Monoclinic PtSiO3 from first principles

This crystal was derived from PdSiS3 (C2/m; itself a constructed crystal) by replacing Pd by Pt, then replacing S by O.

How was it computed?
We optimised the atoms and lattice with plane-wave r2SCAN+rVV10 in our DFT code, keeping the symmetry. We then ran the hybrid HSE06 (our DFT code) and the hybrid DD-RSH-CAM (our DFT code) on the result. For comparison we relaxed it with rVV10 (our DFT code).

Computing times, on virtual CPUs of a shared AMD EPYC server
Method | k-points | One run
r2SCAN+rVV10 (our DFT code) | 8×8×3 | 45 s on 1 CPU
r2SCAN+rVV10 (VASP) | 8×8×3 | not given
rVV10 (our DFT code) | 8×8×3 | 34 s on 1 CPU
rSCAN (VASP) | 8×8×3 | not given
SCAN+rVV10 (VASP) | 8×8×3 | not given
DD-RSH-CAM (our DFT code) | 4×4×2 | 52 s on 1 CPU
HSE06 (our DFT code) | 7×7×3 | 69 s on 2 CPUs
One run is the wall time to compute the 10-atom cell from scratch, at fixed geometry with those k-points, plus any analysis of its bands, orbitals and charges, which differs between methods. One run of DD-RSH-CAM (our DFT code) leaves out the run for its permittivity. Semilocal runs correct the energies, forces and stresses of HSE06 (our DFT code) for a coarse k-mesh, and a single run's time leaves them out.

Spin-orbit coupling is left out of the properties listed below, though the crystal holds Pt. DD-RSH-CAM is a range-separated dielectric-dependent hybrid on PBE, with full exact exchange at short range and a share 1/ε∞ at long range. Its range is here the published mean, and isn't fitted. By the cell's electronic permittivity in r2SCAN, 1/ε∞ is 24.5%. The HSE06 k-mesh is coarse, which can put its gap about 0.05 eV off.

Where are the atoms?
Monoclinic, C2/m (No. 12), with a = 12.482 Å, b = 2.949 Å, c = 6.839 Å, β = 108.7°
Si 4i (0.3978, 0, 0.158)
O 4i (0.8601, 0, 0.047), 4i (0.3422, 0, 0.348), 4i (0.5386, 0, 0.230)
Pt 4i (0.1036, 0, 0.440)

Si has 4 O at 1.65 to 1.67 Å; Pt has 4 O at 2.02 to 2.04 Å.

What is known of its stability?
At 0 K, r2SCAN+rVV10 finds no imaginary vibration at the zone centre.

What does the calculation predict?
Property | Method and value
Band gap (eV) | r2SCAN+rVV10 gives 1.51, HSE06 gives 2.83, rVV10 gives 0.96, DD-RSH-CAM gives 4.55
Formation energy (eV/atom) | r2SCAN+rVV10 gives −1.750, rVV10 gives −1.650
Volume per atom (Å³) | r2SCAN+rVV10 gives 11.92, rVV10 gives 12.44
Bulk modulus (GPa) | rVV10 gives 55
Harmonic-mean electron mass (m_e) | r2SCAN+rVV10 gives 1.145, HSE06 gives 1.041, rVV10 gives 1.192
Shear modulus (GPa) | rVV10 gives 23

In r2SCAN+rVV10 the gap is indirect; the valence edge is mainly Pt d. In VASP, r2SCAN+rVV10 gives a band gap of 1.38 eV.